Relaxed structures from a DFT study of SiIOH adsorbed on Si-terminated tetragonal MoSi2(112)

They can include metastable forms and reference structures, such as a clean host or a free molecule. Learned potentials proposed many of the starting structures, and made any amorphous part.

A slab (HIMo24OSi61), relaxed in rev-vdW-DF2 with the first 48 atoms held:
88
Lattice="12.8556 0 0 -3.222 9.6417 0 0 0 25" pbc="T T F"
Si 3.178 3.18 6
Si 9.606 3.18 6
Si -0.039 6.394 6
Si 6.389 6.394 6
Si 3.172 9.608 6
Si 9.6 9.608 6
Si 5.609 2.397 6.673
Si 12.036 2.397 6.673
Si 2.392 5.611 6.673
Si 8.82 5.611 6.673
Si -0.825 8.825 6.673
Si 5.603 8.825 6.673
Mo 1.581 1.583 7.321
Mo 8.009 1.583 7.321
Mo 4.793 4.797 7.321
Mo 11.22 4.797 7.321
Mo 1.576 8.011 7.321
Mo 8.004 8.011 7.321
Si 3.982 0.769 7.968
Si 10.41 0.769 7.968
Si 0.765 3.983 7.968
Si 7.193 3.983 7.968
Si 3.977 7.197 7.968
Si 10.404 7.197 7.968
Si 3.196 3.199 8.641
Si 9.624 3.199 8.641
Si -0.02 6.413 8.641
Si 6.407 6.413 8.641
Si 3.191 9.627 8.641
Si 9.619 9.627 8.641
Mo 5.597 2.385 9.289
Mo 12.024 2.385 9.289
Mo 2.38 5.599 9.289
Mo 8.808 5.599 9.289
Mo -0.836 8.813 9.289
Mo 5.591 8.813 9.289
Si 1.57 1.571 9.937
Si 7.997 1.571 9.937
Si 4.781 4.785 9.937
Si 11.209 4.785 9.937
Si 1.564 7.999 9.937
Si 7.992 7.999 9.937
Si 4 0.787 10.609
Si 10.428 0.787 10.609
Si 0.784 4.001 10.609
Si 7.212 4.001 10.609
Si 3.995 7.215 10.609
Si 10.423 7.215 10.609
Mo 3.2 3.186 11.278
Mo 9.609 3.193 11.266
Mo -0.014 6.417 11.306
Mo 6.403 6.398 11.258
Mo 3.179 9.621 11.263
Mo 9.605 9.62 11.26
Si 5.607 8.829 11.845
Si 5.606 2.395 11.851
Si 12.034 2.396 11.851
Si 2.379 5.621 11.91
Si 8.818 5.61 11.852
Si -0.809 8.816 11.854
Si 1.551 1.584 12.707
Si 8.01 1.578 12.715
Si 4.815 4.795 12.685
Si 11.194 4.784 12.72
Si 1.599 8.021 12.695
Si 7.994 8.005 12.719
Mo 0.791 4.001 13.141
Mo 4.035 7.23 13.145
Mo 4.022 0.805 13.182
Mo 10.443 0.813 13.178
Mo 7.225 4.025 13.176
Mo -2.421 7.241 13.162
Si 12.764 0.007 13.857
Si 3.17 3.129 13.864
Si 9.588 3.208 13.872
Si -0.128 6.349 13.888
Si 6.4 6.404 13.856
Si 3.202 9.583 13.852
Si 5.784 2.331 14.332
Si 11.989 2.588 14.336
Si 8.829 5.724 14.345
Si 5.661 8.847 14.323
Si -0.991 9.095 14.311
Si 2.736 5.429 14.427
Si 1.214 6.472 15.857
H 1.565 8.684 16.035
O 1.487 7.909 16.628
I -0.027 5.149 17.545

A slab (HIMo24OSi61), relaxed in rev-vdW-DF2 with the first 48 atoms held:
88
Lattice="12.8556 0 0 -3.222 9.6417 0 0 0 25" pbc="T T F"
Si 3.178 3.18 6
Si 9.606 3.18 6
Si -0.039 6.394 6
Si 6.389 6.394 6
Si 3.172 9.608 6
Si 9.6 9.608 6
Si 5.609 2.397 6.673
Si 12.036 2.397 6.673
Si 2.392 5.611 6.673
Si 8.82 5.611 6.673
Si -0.825 8.825 6.673
Si 5.603 8.825 6.673
Mo 1.581 1.583 7.321
Mo 8.009 1.583 7.321
Mo 4.793 4.797 7.321
Mo 11.22 4.797 7.321
Mo 1.576 8.011 7.321
Mo 8.004 8.011 7.321
Si 3.982 0.769 7.968
Si 10.41 0.769 7.968
Si 0.765 3.983 7.968
Si 7.193 3.983 7.968
Si 3.977 7.197 7.968
Si 10.404 7.197 7.968
Si 3.196 3.199 8.641
Si 9.624 3.199 8.641
Si -0.02 6.413 8.641
Si 6.407 6.413 8.641
Si 3.191 9.627 8.641
Si 9.619 9.627 8.641
Mo 5.597 2.385 9.289
Mo 12.024 2.385 9.289
Mo 2.38 5.599 9.289
Mo 8.808 5.599 9.289
Mo -0.836 8.813 9.289
Mo 5.591 8.813 9.289
Si 1.57 1.571 9.937
Si 7.997 1.571 9.937
Si 4.781 4.785 9.937
Si 11.209 4.785 9.937
Si 1.564 7.999 9.937
Si 7.992 7.999 9.937
Si 4 0.787 10.609
Si 10.428 0.787 10.609
Si 0.784 4.001 10.609
Si 7.212 4.001 10.609
Si 3.995 7.215 10.609
Si 10.423 7.215 10.609
Mo 3.188 3.186 11.264
Mo 9.615 3.197 11.267
Mo -0.027 6.404 11.277
Mo 6.402 6.401 11.264
Mo 3.181 9.613 11.261
Mo 9.611 9.612 11.259
Si 5.606 2.399 11.849
Si 12.035 2.406 11.856
Si 2.388 5.611 11.854
Si 8.829 5.615 11.913
Si -0.844 8.844 11.852
Si 5.607 8.829 11.851
Si 1.6 1.563 12.729
Si 8.018 1.561 12.733
Si 4.801 4.776 12.723
Si 11.212 4.792 12.738
Si 1.625 7.999 12.668
Si 8.015 7.984 12.735
Mo 4.042 0.822 13.173
Mo 10.452 0.807 13.168
Mo 0.808 4.016 13.171
Mo 7.214 4.009 13.153
Mo 4.022 7.237 13.176
Mo -2.391 7.266 13.221
Si 9.665 3.13 13.849
Si 9.637 9.581 13.839
Si 3.217 3.131 13.864
Si -0.007 6.295 13.889
Si 6.434 6.36 13.856
Si 3.224 9.574 13.861
Si -0.545 2.258 14.347
Si 5.856 2.294 14.331
Si 2.674 5.469 14.326
Si -0.388 8.618 14.28
Si 5.841 8.725 14.336
Si 8.927 5.333 14.503
Si 10.031 6.967 15.676
O 9.164 8.072 16.566
I -1.108 6.015 17.266
H 9.024 7.864 17.506

A slab (HIMo24OSi61), relaxed in rev-vdW-DF2 with the first 48 atoms held:
88
Lattice="12.8556 0 0 -3.222 9.6417 0 0 0 25" pbc="T T F"
Si 3.178 3.18 6
Si 9.606 3.18 6
Si -0.039 6.394 6
Si 6.389 6.394 6
Si 3.172 9.608 6
Si 9.6 9.608 6
Si 5.609 2.397 6.673
Si 12.036 2.397 6.673
Si 2.392 5.611 6.673
Si 8.82 5.611 6.673
Si -0.825 8.825 6.673
Si 5.603 8.825 6.673
Mo 1.581 1.583 7.321
Mo 8.009 1.583 7.321
Mo 4.793 4.797 7.321
Mo 11.22 4.797 7.321
Mo 1.576 8.011 7.321
Mo 8.004 8.011 7.321
Si 3.982 0.769 7.968
Si 10.41 0.769 7.968
Si 0.765 3.983 7.968
Si 7.193 3.983 7.968
Si 3.977 7.197 7.968
Si 10.404 7.197 7.968
Si 3.196 3.199 8.641
Si 9.624 3.199 8.641
Si -0.02 6.413 8.641
Si 6.407 6.413 8.641
Si 3.191 9.627 8.641
Si 9.619 9.627 8.641
Mo 5.597 2.385 9.289
Mo 12.024 2.385 9.289
Mo 2.38 5.599 9.289
Mo 8.808 5.599 9.289
Mo -0.836 8.813 9.289
Mo 5.591 8.813 9.289
Si 1.57 1.571 9.937
Si 7.997 1.571 9.937
Si 4.781 4.785 9.937
Si 11.209 4.785 9.937
Si 1.564 7.999 9.937
Si 7.992 7.999 9.937
Si 4 0.787 10.609
Si 10.428 0.787 10.609
Si 0.784 4.001 10.609
Si 7.212 4.001 10.609
Si 3.995 7.215 10.609
Si 10.423 7.215 10.609
Mo 3.187 3.185 11.261
Mo 9.617 3.185 11.26
Mo -0.03 6.401 11.265
Mo 6.398 6.411 11.264
Mo 3.186 9.613 11.264
Mo 9.611 9.618 11.278
Si 5.613 2.401 11.848
Si 12.016 2.416 11.849
Si 2.389 5.613 11.848
Si 8.82 5.619 11.855
Si -0.828 8.826 11.854
Si 5.613 8.829 11.912
Si 1.629 1.57 12.673
Si 8.022 1.559 12.739
Si 4.801 4.774 12.73
Si 11.238 4.778 12.73
Si 1.587 7.992 12.723
Si 7.993 8.002 12.738
Mo 4.028 0.811 13.176
Mo 10.47 0.835 13.227
Mo 0.826 4.037 13.172
Mo 7.236 4.021 13.163
Mo -2.409 7.229 13.174
Mo 3.998 7.222 13.152
Si 9.645 3.153 13.845
Si 6.446 6.338 13.846
Si 3.229 3.148 13.861
Si 0 6.345 13.865
Si 9.637 9.513 13.879
Si 3.224 9.575 13.856
Si -0.386 2.199 14.274
Si 5.849 2.296 14.33
Si 2.637 5.511 14.33
Si 9.083 5.476 14.348
Si -0.538 8.682 14.325
Si 5.71 8.537 14.503
Si 10.076 0.486 15.691
O 11.345 0.04 16.675
I 8.565 1.84 17.177
H 7.918 9.545 17.616

A slab (HIMo24OSi61), relaxed in rev-vdW-DF2 with the first 48 atoms held:
88
Lattice="12.8556 0 0 -3.222 9.6417 0 0 0 25" pbc="T T F"
Si 3.178 3.18 6
Si 9.606 3.18 6
Si -0.039 6.394 6
Si 6.389 6.394 6
Si 3.172 9.608 6
Si 9.6 9.608 6
Si 5.609 2.397 6.673
Si 12.036 2.397 6.673
Si 2.392 5.611 6.673
Si 8.82 5.611 6.673
Si -0.825 8.825 6.673
Si 5.603 8.825 6.673
Mo 1.581 1.583 7.321
Mo 8.009 1.583 7.321
Mo 4.793 4.797 7.321
Mo 11.22 4.797 7.321
Mo 1.576 8.011 7.321
Mo 8.004 8.011 7.321
Si 3.982 0.769 7.968
Si 10.41 0.769 7.968
Si 0.765 3.983 7.968
Si 7.193 3.983 7.968
Si 3.977 7.197 7.968
Si 10.404 7.197 7.968
Si 3.196 3.199 8.641
Si 9.624 3.199 8.641
Si -0.02 6.413 8.641
Si 6.407 6.413 8.641
Si 3.191 9.627 8.641
Si 9.619 9.627 8.641
Mo 5.597 2.385 9.289
Mo 12.024 2.385 9.289
Mo 2.38 5.599 9.289
Mo 8.808 5.599 9.289
Mo -0.836 8.813 9.289
Mo 5.591 8.813 9.289
Si 1.57 1.571 9.937
Si 7.997 1.571 9.937
Si 4.781 4.785 9.937
Si 11.209 4.785 9.937
Si 1.564 7.999 9.937
Si 7.992 7.999 9.937
Si 4 0.787 10.609
Si 10.428 0.787 10.609
Si 0.784 4.001 10.609
Si 7.212 4.001 10.609
Si 3.995 7.215 10.609
Si 10.423 7.215 10.609
Mo 3.184 3.193 11.271
Mo 9.609 3.189 11.261
Mo -0.023 6.39 11.262
Mo 6.404 6.401 11.258
Mo 3.184 9.615 11.265
Mo 9.612 9.623 11.269
Si 5.607 2.395 11.85
Si 12.016 2.42 11.822
Si 5.607 8.832 11.844
Si 2.389 5.606 11.944
Si 8.816 5.619 11.851
Si -0.818 8.824 11.855
Si 4.829 4.809 12.644
Si 1.611 1.564 12.709
Si 8.014 1.561 12.735
Si 11.212 4.781 12.736
Si 1.601 7.986 12.727
Si 8.006 7.992 12.737
Mo 4.031 0.808 13.171
Mo 10.444 0.809 13.176
Mo 0.786 4.022 13.228
Mo 7.225 4.022 13.172
Mo -2.411 7.234 13.163
Mo 4.037 7.228 13.164
Si -0.021 6.375 13.833
Si 3.213 3.136 13.853
Si 9.639 3.155 13.861
Si 6.43 6.356 13.864
Si 3.208 9.544 13.874
Si 9.665 9.533 13.869
Si -0.545 2.191 14.244
Si 5.866 2.261 14.321
Si 9.032 5.519 14.334
Si -0.561 8.704 14.345
Si 5.801 8.725 14.304
Si 2.916 5.447 14.595
Si 1.131 4.408 15.701
O -0.011 5.161 16.652
I 1.995 2.523 17.182
H 0.132 5.105 17.613

A slab (HIMo24OSi61), relaxed in rev-vdW-DF2 with the first 48 atoms held:
88
Lattice="12.8556 0 0 -3.222 9.6417 0 0 0 25" pbc="T T F"
Si 3.178 3.18 6
Si 9.606 3.18 6
Si -0.039 6.394 6
Si 6.389 6.394 6
Si 3.172 9.608 6
Si 9.6 9.608 6
Si 5.609 2.397 6.673
Si 12.036 2.397 6.673
Si 2.392 5.611 6.673
Si 8.82 5.611 6.673
Si -0.825 8.825 6.673
Si 5.603 8.825 6.673
Mo 1.581 1.583 7.321
Mo 8.009 1.583 7.321
Mo 4.793 4.797 7.321
Mo 11.22 4.797 7.321
Mo 1.576 8.011 7.321
Mo 8.004 8.011 7.321
Si 3.982 0.769 7.968
Si 10.41 0.769 7.968
Si 0.765 3.983 7.968
Si 7.193 3.983 7.968
Si 3.977 7.197 7.968
Si 10.404 7.197 7.968
Si 3.196 3.199 8.641
Si 9.624 3.199 8.641
Si -0.02 6.413 8.641
Si 6.407 6.413 8.641
Si 3.191 9.627 8.641
Si 9.619 9.627 8.641
Mo 5.597 2.385 9.289
Mo 12.024 2.385 9.289
Mo 2.38 5.599 9.289
Mo 8.808 5.599 9.289
Mo -0.836 8.813 9.289
Mo 5.591 8.813 9.289
Si 1.57 1.571 9.937
Si 7.997 1.571 9.937
Si 4.781 4.785 9.937
Si 11.209 4.785 9.937
Si 1.564 7.999 9.937
Si 7.992 7.999 9.937
Si 4 0.787 10.609
Si 10.428 0.787 10.609
Si 0.784 4.001 10.609
Si 7.212 4.001 10.609
Si 3.995 7.215 10.609
Si 10.423 7.215 10.609
Mo 3.199 3.189 11.274
Mo 9.609 3.192 11.264
Mo -0.013 6.412 11.307
Mo 6.405 6.398 11.257
Mo 3.182 9.621 11.266
Mo 9.603 9.621 11.258
Si -0.811 8.821 11.848
Si 5.608 8.829 11.843
Si 5.605 2.394 11.851
Si 12.032 2.4 11.86
Si 2.378 5.618 11.918
Si 8.821 5.608 11.851
Si 1.547 1.583 12.707
Si 8.009 1.572 12.712
Si 4.827 4.795 12.661
Si 11.199 4.785 12.735
Si 1.598 8.018 12.719
Si 7.994 8.006 12.723
Mo 4.041 7.229 13.142
Mo 4.018 0.808 13.166
Mo 10.443 0.812 13.181
Mo 0.789 3.996 13.155
Mo 7.226 4.021 13.177
Mo -2.422 7.245 13.161
Si 12.78 0.006 13.854
Si 3.169 3.118 13.857
Si 9.596 3.207 13.863
Si -0.117 6.397 13.877
Si 6.401 6.4 13.856
Si 3.185 9.561 13.879
Si 5.804 2.297 14.328
Si 8.826 5.723 14.341
Si 5.661 8.845 14.318
Si -0.955 9.066 14.314
Si -0.849 2.545 14.359
Si 2.812 5.41 14.424
Si 1.154 6.138 15.877
H 0.055 4.295 16.479
O 0.353 5.123 16.91
I 1.528 8.153 17.282
